Relaxed surfaces of MgGa2Se4 (I-42m)

Miller indices refer to the conventional cell with roughly a = 5.6 Å, c = 10.8 Å. A slab's termination, or an adsorbate's site, needn't be the most stable one. Unless it was free, the lattice is the bulk crystal's, which may come from another functional.

A (103) slab (8 Ga, 4 Mg and 16 Se atoms), relaxed in r2SCAN+rVV10:
28
Lattice="5.4111 0 0 -2.7056 9.9455 0 0 0 25.9245" pbc="T T F"
Se 1.283 4.109 6.904
Se 1.649 8.039 6.901
Ga 2.362 6.027 7.682
Mg 2.515 9.739 8.436
Se 3.905 1.972 8.48
Ga 0.019 3.835 8.874
Se -1.209 5.933 9.243
Se -1.181 9.531 10.274
Ga 2.709 1.688 10.56
Se 1.226 3.53 10.992
Mg 2.81 5.505 11.348
Se 1.293 7.538 11.69
Ga 2.748 9.404 12.191
Se 4.207 1.51 12.472
Se -1.204 5.133 13.453
Ga 0.042 7.184 13.733
Se -1.413 9.05 14.234
Mg 2.81 1.138 14.577
Se 1.226 3.113 14.933
Ga 2.709 4.954 15.364
Se 1.525 7.057 15.651
Se 4.202 0.709 16.681
Ga 0.019 2.808 17.051
Se 3.905 4.671 17.445
Mg -0.19 6.849 17.489
Ga 2.362 0.615 18.242
Se 1.283 2.534 19.02
Se -1.056 8.548 19.024

A (001) slab (12 Ga, 6 Mg and 24 Se atoms), relaxed in r2SCAN+rVV10 with the first 24 atoms held:
42
Lattice="7.6525 0 0 0 7.6525 0 0 0 31.5618" pbc="T T F"
Se 0 1.725 11.49
Se 3.826 2.101 11.49
Se 3.826 5.551 11.49
Se 0 5.928 11.49
Mg 3.826 0 12.907
Mg 0 3.826 12.907
Se 1.725 0 14.324
Se 5.928 0 14.324
Se 2.101 3.826 14.324
Se 5.551 3.826 14.324
Ga 1.913 1.913 15.781
Ga 5.739 1.913 15.781
Ga 1.913 5.739 15.781
Ga 5.739 5.739 15.781
Se 3.826 1.725 17.237
Se 0 2.101 17.237
Se 0 5.551 17.237
Se 3.826 5.928 17.237
Mg 0 0 18.655
Mg 3.826 3.826 18.655
Se 2.101 0 20.072
Se 5.551 0 20.072
Se 1.725 3.826 20.072
Se 5.928 3.826 20.072
Mg 0 1.885 8.11
Se 1.969 0.048 8.491
Se 5.684 0.048 8.491
Se 1.947 3.716 8.496
Se 5.705 3.715 8.496
Ga 1.861 5.707 9.955
Ga 5.792 5.706 9.955
Ga 2.003 1.872 10.055
Ga 5.649 1.872 10.055
Ga 1.872 1.823 21.507
Ga 1.872 5.83 21.507
Ga 5.706 1.965 21.607
Ga 5.706 5.687 21.607
Se 0.048 1.857 23.071
Se 3.715 1.879 23.066
Se 0.048 5.795 23.071
Se 3.716 5.774 23.066
Mg 1.884 3.826 23.451
